Relaxed structures: Pmc21 InGaN2(100) [wurtzite (11-20)] on R-3m NaHoS2(10-14)

2 cells of InGaN2(100) on 2 of NaHoS2(10-14), with [011] along [1-210]; the film is strained by +2.8% and −4.3% in the plane and +1.1% along its normal. The learned potential PET-MAD placed the film on the substrate, for up to three pairs of terminations. DFT then relaxed up to 6 Å on each side of the interface, with the rest of the substrate held and the rest of the film rigid, and the same atoms of each slab alone.

The interface (28 Ga, 14 Ho, 28 In, 56 N, 14 Na and 28 S atoms), relaxed in r2SCAN+rVV10:
168
Lattice="7.8649 0 0 0 7.9703 0 0 0 56" pbc="T T F"
S 1.969 6.377 7.309
S 5.901 6.377 7.309
Na 0.003 4.295 7.436
Na 3.935 4.295 7.436
S 1.967 2.114 7.516
S 5.899 2.114 7.516
Ho 0.002 0.184 7.601
Ho 3.934 0.184 7.601
S 0 0.345 10.246
S 3.933 0.345 10.246
Ho 1.966 2.267 10.248
Ho 5.899 2.267 10.248
Na 1.965 6.213 10.237
Na 5.897 6.213 10.237
S 3.931 4.143 10.338
S 7.864 4.143 10.338
S 1.966 2.31 13.011
S 5.899 2.31 13.011
Na 0 0.209 13.086
Na 3.932 0.209 13.086
Ho 0 4.194 13.086
Ho 3.932 4.194 13.086
S 1.966 6.079 13.162
S 5.899 6.079 13.162
S 0 4.25 15.81
S 3.932 4.25 15.81
Na 1.966 2.15 15.885
Na 5.899 2.15 15.885
Ho 1.966 6.135 15.885
Ho 5.899 6.135 15.885
S 0 0.049 15.96
S 3.933 0.049 15.96
S 1.966 6.191 18.609
S 5.899 6.191 18.609
Ho 0 0.105 18.684
Ho 3.932 0.105 18.684
Na 0 4.09 18.684
Na 3.932 4.09 18.684
S 1.966 1.989 18.759
S 5.899 1.989 18.759
S 3.933 0.18 21.411
S 7.863 0.179 21.409
Ho 1.965 2.075 21.464
Ho 5.898 2.071 21.468
Na 1.963 6.024 21.455
Na 5.897 6.027 21.47
S 0.001 3.922 21.597
S 3.934 3.915 21.605
S 1.967 2.06 24.214
S 5.95 2.104 24.239
S 5.903 5.849 24.297
S 2.013 5.891 24.26
Na 0.023 0.018 24.365
Ho 0.015 4.024 24.448
Na 3.887 7.939 24.366
Ho 3.95 4.03 24.456
N 4.296 0.097 26.747
In 5.268 1.946 26.741
N 3.854 3.61 26.669
N 0.374 4.073 26.669
In 1.343 6.055 26.714
In 5.89 6.671 26.714
In 1.95 2.592 26.75
N 7.784 7.602 26.763
N 6.63 2.106 28.347
N 5.819 5.263 28.323
N 2.689 6.057 28.343
Ga 0.063 0.613 28.381
N 1.891 1.276 28.374
Ga 7.252 3.936 28.352
Ga 4.008 4.609 28.354
Ga 3.339 7.9 28.379
In 5.896 6.556 30.041
N 4.331 0.1 30.079
In 5.327 1.997 30.052
In 1.959 2.593 30.064
N 3.846 3.601 30.052
N 0.388 4.097 30.054
In 1.392 5.988 30.051
N 7.773 7.584 30.081
Ga 0.068 0.631 31.739
N 1.885 1.287 31.739
N 6.617 2.094 31.739
Ga 7.245 3.93 31.74
Ga 4 4.616 31.739
N 5.818 5.272 31.739
N 2.685 6.079 31.739
Ga 3.312 7.916 31.74
N 4.317 0.111 33.43
In 5.322 1.996 33.429
In 1.961 2.587 33.43
N 3.837 3.603 33.428
N 0.385 4.096 33.43
In 1.39 5.981 33.429
In 5.893 6.572 33.43
N 7.77 7.588 33.428
Ga 0.068 0.631 35.119
N 1.885 1.287 35.119
N 6.617 2.094 35.119
Ga 7.245 3.93 35.119
Ga 4 4.616 35.119
N 5.818 5.272 35.119
N 2.685 6.079 35.119
Ga 3.312 7.916 35.119
N 4.317 0.111 36.81
In 5.322 1.996 36.809
In 1.961 2.587 36.809
N 3.837 3.603 36.808
N 0.385 4.096 36.81
In 1.39 5.981 36.809
In 5.893 6.572 36.809
N 7.77 7.588 36.808
Ga 0.068 0.631 38.498
N 1.885 1.287 38.499
N 6.617 2.094 38.499
Ga 7.245 3.93 38.499
Ga 4 4.616 38.498
N 5.818 5.272 38.499
N 2.685 6.079 38.499
Ga 3.312 7.916 38.499
N 4.317 0.111 40.189
In 5.322 1.996 40.189
In 1.961 2.587 40.189
N 3.837 3.603 40.187
N 0.385 4.096 40.189
In 1.39 5.981 40.189
In 5.893 6.572 40.189
N 7.77 7.588 40.187
Ga 0.068 0.631 41.878
N 1.885 1.287 41.878
N 6.617 2.094 41.878
Ga 7.245 3.93 41.879
Ga 4 4.616 41.878
N 5.818 5.272 41.878
N 2.685 6.079 41.878
Ga 3.312 7.916 41.879
N 4.317 0.111 43.569
In 5.322 1.996 43.568
In 1.961 2.587 43.568
N 3.837 3.603 43.567
N 0.385 4.096 43.569
In 1.39 5.981 43.568
In 5.893 6.572 43.568
N 7.77 7.588 43.567
Ga 0.071 0.651 45.224
Ga 7.227 3.919 45.225
Ga 4.003 4.636 45.224
Ga 3.294 7.904 45.225
N 1.891 1.305 45.271
N 6.592 2.086 45.272
N 5.823 5.29 45.271
N 2.66 6.071 45.272
N 4.33 0.082 46.909
N 3.859 3.597 46.911
N 0.397 4.067 46.909
N 7.792 7.582 46.911
In 5.305 1.955 47.01
In 2.007 2.59 47.014
In 1.373 5.94 47.01
In 5.939 6.575 47.014
Ga 0.148 0.864 48.368
Ga 7.023 3.836 48.368
Ga 4.08 4.849 48.368
Ga 3.09 7.822 48.368
N 1.932 1.25 48.683
N 6.635 2.05 48.679
N 5.864 5.235 48.683
N 2.703 6.035 48.679

The strained slab of Pmc21 InGaN2(100) [wurtzite (11-20)] alone (28 Ga, 28 In and 56 N atoms), relaxed in r2SCAN+rVV10:
112
Lattice="7.8649 0 0 0 7.9703 0 0 0 35.84" pbc="T T F"
N 4.313 0.108 6.936
N 3.849 3.608 6.942
N 0.381 4.093 6.936
N 7.782 7.593 6.942
In 5.167 2.012 7.017
In 1.949 2.748 7.019
In 1.234 5.997 7.017
In 5.882 6.733 7.019
Ga 0.068 0.627 8.585
N 1.885 1.282 8.565
N 6.626 2.097 8.565
Ga 7.255 3.931 8.585
Ga 4 4.612 8.585
N 5.817 5.268 8.565
N 2.694 6.082 8.565
Ga 3.323 7.916 8.585
N 4.322 0.112 10.3
In 5.326 2.006 10.284
In 1.96 2.585 10.284
N 3.842 3.607 10.3
N 0.39 4.097 10.3
In 1.394 5.991 10.284
In 5.893 6.57 10.284
N 7.774 7.592 10.3
Ga 0.068 0.635 11.971
N 1.885 1.291 11.972
N 6.617 2.098 11.971
Ga 7.244 3.935 11.972
Ga 4 4.621 11.971
N 5.817 5.277 11.972
N 2.684 6.083 11.971
Ga 3.312 7.92 11.972
N 4.317 0.115 13.662
In 5.321 2 13.661
In 1.96 2.592 13.662
N 3.837 3.608 13.66
N 0.384 4.1 13.662
In 1.389 5.985 13.661
In 5.893 6.577 13.662
N 7.769 7.593 13.66
Ga 0.068 0.635 15.351
N 1.885 1.291 15.351
N 6.617 2.098 15.351
Ga 7.244 3.935 15.351
Ga 4 4.621 15.351
N 5.817 5.277 15.351
N 2.684 6.083 15.351
Ga 3.312 7.92 15.351
N 4.317 0.115 17.042
In 5.321 2 17.041
In 1.96 2.592 17.041
N 3.837 3.608 17.04
N 0.384 4.1 17.042
In 1.389 5.985 17.041
In 5.893 6.577 17.041
N 7.769 7.593 17.04
Ga 0.068 0.635 18.731
N 1.885 1.291 18.731
N 6.617 2.098 18.731
Ga 7.244 3.935 18.731
Ga 4 4.621 18.731
N 5.817 5.277 18.731
N 2.684 6.083 18.731
Ga 3.312 7.92 18.731
N 4.317 0.115 20.421
In 5.321 2 20.421
In 1.96 2.592 20.421
N 3.837 3.608 20.419
N 0.384 4.1 20.421
In 1.389 5.985 20.421
In 5.893 6.577 20.421
N 7.769 7.593 20.419
Ga 0.068 0.635 22.11
N 1.885 1.291 22.11
N 6.617 2.098 22.11
Ga 7.244 3.935 22.111
Ga 4 4.621 22.11
N 5.817 5.277 22.11
N 2.684 6.083 22.11
Ga 3.312 7.92 22.111
N 4.317 0.115 23.801
In 5.321 2 23.8
In 1.96 2.592 23.8
N 3.837 3.608 23.799
N 0.384 4.1 23.801
In 1.389 5.985 23.8
In 5.893 6.577 23.8
N 7.769 7.593 23.799
Ga 0.07 0.656 25.456
N 1.89 1.31 25.503
N 6.592 2.09 25.504
Ga 7.226 3.923 25.457
Ga 4.003 4.641 25.456
N 5.822 5.295 25.503
N 2.659 6.075 25.504
Ga 3.294 7.909 25.457
N 4.329 0.087 27.141
N 3.859 3.602 27.143
N 0.397 4.072 27.141
N 7.791 7.587 27.143
In 5.305 1.959 27.242
In 2.006 2.595 27.247
In 1.373 5.944 27.242
In 5.939 6.58 27.247
Ga 0.147 0.869 28.6
Ga 7.022 3.841 28.6
Ga 4.08 4.854 28.6
Ga 3.09 7.826 28.6
N 1.931 1.254 28.915
N 6.635 2.054 28.911
N 5.864 5.239 28.915
N 2.702 6.039 28.911

The interface (28 Ga, 14 Ho, 28 In, 56 N, 14 Na and 28 S atoms), relaxed in r2SCAN+rVV10:
168
Lattice="7.8649 0 0 0 7.9703 0 0 0 56" pbc="T T F"
S 1.969 6.377 7.43
S 5.901 6.377 7.43
S 1.967 2.114 7.637
S 5.899 2.114 7.637
Na 0.003 4.295 7.558
Na 3.935 4.295 7.558
Ho 0.002 0.184 7.722
Ho 3.934 0.184 7.722
S 0 0.345 10.367
S 3.933 0.345 10.367
Ho 1.966 2.267 10.368
Ho 5.899 2.267 10.368
Na 1.965 6.213 10.358
Na 5.897 6.213 10.358
S 3.931 4.143 10.459
S 7.864 4.143 10.459
S 1.966 2.31 13.132
S 5.899 2.31 13.132
Na 0 0.209 13.207
Na 3.932 0.209 13.207
Ho 0 4.194 13.207
Ho 3.932 4.194 13.207
S 1.966 6.079 13.283
S 5.899 6.079 13.283
S 0 4.25 15.931
S 3.932 4.25 15.931
Na 1.966 2.15 16.006
Na 5.899 2.15 16.006
Ho 1.966 6.135 16.006
Ho 5.899 6.135 16.006
S 0 0.049 16.081
S 3.933 0.049 16.081
S 1.966 6.191 18.73
S 5.899 6.191 18.73
Ho 0 0.105 18.805
Ho 3.932 0.105 18.805
Na 0 4.09 18.805
Na 3.932 4.09 18.805
S 1.966 1.989 18.88
S 5.899 1.989 18.88
S 0.006 0.183 21.531
S 3.925 0.174 21.526
Ho 1.97 2.068 21.606
Ho 5.892 2.061 21.606
Na 1.958 6.035 21.618
Na 5.903 6.041 21.607
S 3.943 3.937 21.671
S 7.859 3.912 21.685
Na 3.944 0.008 24.386
S 2.039 2.148 24.393
S 5.858 2.058 24.367
Na 7.854 7.964 24.386
Ho 0.007 4.024 24.461
Ho 3.958 4.061 24.454
S 1.935 5.837 24.524
S 5.98 5.949 24.479
N 0.623 0.174 26.616
N 7.729 3.387 26.6
N 4.525 4.138 26.612
N 3.809 7.375 26.632
Ga 5.093 6.012 26.746
Ga 2.001 6.85 26.74
Ga 1.147 1.953 26.783
Ga 5.907 2.827 26.797
In 7.191 0.073 28.259
In 3.853 0.704 28.266
N 5.737 1.705 28.338
N 2.273 2.205 28.337
In 3.232 4.099 28.294
In 7.801 4.704 28.287
N 1.794 5.708 28.332
N 6.204 6.155 28.33
N 0.608 0.203 29.987
Ga 1.238 2.032 30.013
Ga 5.878 2.749 30.017
N 7.696 3.397 29.982
N 4.546 4.189 29.983
Ga 5.17 6.025 30.011
Ga 1.946 6.739 30.011
N 3.766 7.387 29.993
In 7.197 0.111 31.681
In 3.835 0.703 31.681
N 5.712 1.719 31.679
N 2.26 2.211 31.681
In 3.264 4.096 31.681
In 7.768 4.688 31.681
N 1.779 5.704 31.679
N 6.192 6.197 31.681
N 0.627 0.21 33.37
Ga 1.255 2.046 33.371
Ga 5.875 2.732 33.37
N 7.692 3.388 33.37
N 4.56 4.195 33.37
Ga 5.187 6.031 33.371
Ga 1.943 6.717 33.37
N 3.76 7.373 33.37
In 7.197 0.111 35.06
In 3.835 0.703 35.06
N 5.712 1.719 35.059
N 2.26 2.211 35.061
In 3.264 4.096 35.06
In 7.768 4.688 35.06
N 1.779 5.704 35.059
N 6.192 6.197 35.061
N 0.627 0.21 36.75
Ga 5.875 2.732 36.75
N 4.56 4.195 36.75
Ga 1.943 6.717 36.75
Ga 1.255 2.046 36.75
N 7.692 3.388 36.75
Ga 5.187 6.031 36.75
N 3.76 7.373 36.75
In 7.197 0.111 38.44
In 3.835 0.703 38.44
N 5.712 1.719 38.439
N 2.26 2.211 38.441
In 3.264 4.096 38.44
In 7.768 4.688 38.44
N 1.779 5.704 38.439
N 6.192 6.197 38.441
N 0.627 0.21 40.13
Ga 1.255 2.046 40.13
Ga 5.875 2.732 40.129
N 7.692 3.388 40.13
N 4.56 4.195 40.13
Ga 5.187 6.031 40.13
Ga 1.943 6.717 40.129
N 3.76 7.373 40.13
In 7.197 0.111 41.819
In 3.835 0.703 41.82
N 5.712 1.719 41.818
N 2.26 2.211 41.82
In 3.264 4.096 41.819
In 7.768 4.688 41.82
N 1.779 5.704 41.818
N 6.192 6.197 41.82
N 0.627 0.21 43.509
Ga 1.255 2.046 43.51
Ga 5.875 2.732 43.509
N 7.692 3.388 43.509
N 4.56 4.195 43.509
Ga 5.187 6.031 43.51
Ga 1.943 6.717 43.509
N 3.76 7.373 43.509
In 7.198 0.114 45.189
In 3.838 0.7 45.19
N 5.718 1.724 45.187
N 2.258 2.208 45.19
In 3.265 4.099 45.189
In 7.771 4.685 45.19
N 1.785 5.709 45.187
N 6.19 6.193 45.19
N 0.628 0.206 46.913
Ga 1.26 2.039 46.902
Ga 5.878 2.728 46.9
N 7.693 3.385 46.913
N 4.561 4.191 46.913
Ga 5.192 6.024 46.902
Ga 1.946 6.713 46.9
N 3.76 7.37 46.913
In 7.019 0.114 48.443
In 3.832 0.884 48.441
In 3.087 4.1 48.443
In 7.764 4.869 48.441
N 5.734 1.726 48.546
N 1.801 5.711 48.546
N 2.245 2.195 48.556
N 6.177 6.18 48.556

The strained slab of Pmc21 InGaN2(100) [wurtzite (11-20)] alone (28 Ga, 28 In and 56 N atoms), relaxed in r2SCAN+rVV10:
112
Lattice="7.8649 0 0 0 7.9703 0 0 0 35.84" pbc="T T F"
N 0.639 0.184 6.932
N 7.728 3.366 6.927
N 4.572 4.169 6.932
N 3.795 7.351 6.927
Ga 1.02 1.97 7.245
Ga 5.944 2.981 7.244
Ga 4.953 5.955 7.245
Ga 2.011 6.966 7.244
In 7.174 0.085 8.598
In 3.873 0.719 8.595
In 3.241 4.07 8.598
In 7.805 4.704 8.595
N 5.731 1.718 8.7
N 2.274 2.192 8.704
N 1.799 5.703 8.7
N 6.207 6.178 8.704
N 0.6 0.209 10.337
N 7.695 3.413 10.337
N 4.532 4.194 10.337
N 3.762 7.398 10.337
Ga 1.232 2.042 10.382
Ga 5.875 2.762 10.382
Ga 5.164 6.027 10.382
Ga 1.943 6.747 10.382
In 7.194 0.117 12.04
In 3.833 0.708 12.04
N 5.709 1.724 12.039
N 2.257 2.217 12.04
In 3.261 4.102 12.04
In 7.765 4.694 12.04
N 1.777 5.71 12.039
N 6.189 6.202 12.04
N 0.624 0.215 13.729
Ga 1.252 2.052 13.73
Ga 5.872 2.737 13.729
N 7.69 3.393 13.73
N 4.557 4.2 13.729
Ga 5.184 6.037 13.73
Ga 1.94 6.723 13.729
N 3.757 7.379 13.73
In 7.194 0.117 15.419
In 3.833 0.708 15.42
N 5.709 1.724 15.418
N 2.257 2.217 15.42
In 3.261 4.102 15.419
In 7.765 4.694 15.42
N 1.777 5.71 15.418
N 6.189 6.202 15.42
N 0.624 0.215 17.109
Ga 1.252 2.052 17.109
Ga 5.872 2.737 17.109
N 7.69 3.393 17.109
N 4.557 4.2 17.109
Ga 5.184 6.037 17.109
Ga 1.94 6.723 17.109
N 3.757 7.379 17.109
In 7.194 0.117 18.799
In 3.833 0.708 18.799
N 5.709 1.724 18.798
N 2.257 2.217 18.8
In 3.261 4.102 18.799
In 7.765 4.694 18.799
N 1.777 5.71 18.798
N 6.189 6.202 18.8
N 0.624 0.215 20.489
Ga 1.252 2.052 20.489
Ga 5.872 2.737 20.489
N 7.69 3.393 20.489
N 4.557 4.2 20.489
Ga 5.184 6.037 20.489
Ga 1.94 6.723 20.489
N 3.757 7.379 20.489
In 7.194 0.117 22.179
In 3.833 0.708 22.179
N 5.709 1.724 22.177
N 2.257 2.217 22.179
In 3.261 4.102 22.179
In 7.765 4.694 22.179
N 1.777 5.71 22.177
N 6.189 6.202 22.179
N 0.624 0.215 23.868
Ga 1.252 2.052 23.869
Ga 5.872 2.737 23.868
N 7.69 3.393 23.868
N 4.557 4.2 23.868
Ga 5.184 6.037 23.869
Ga 1.94 6.723 23.868
N 3.757 7.379 23.868
In 7.195 0.119 25.548
In 3.836 0.705 25.549
N 5.715 1.729 25.546
N 2.255 2.213 25.549
In 3.263 4.104 25.548
In 7.768 4.69 25.549
N 1.782 5.714 25.546
N 6.187 6.199 25.549
N 0.626 0.212 27.272
Ga 1.257 2.045 27.262
Ga 5.875 2.733 27.259
N 7.69 3.39 27.272
N 4.558 4.197 27.272
Ga 5.189 6.03 27.262
Ga 1.943 6.718 27.259
N 3.757 7.375 27.272
In 7.016 0.12 28.802
In 3.829 0.89 28.8
In 3.084 4.105 28.802
In 7.762 4.875 28.8
N 5.731 1.731 28.905
N 2.242 2.201 28.915
N 1.798 5.716 28.905
N 6.174 6.186 28.915
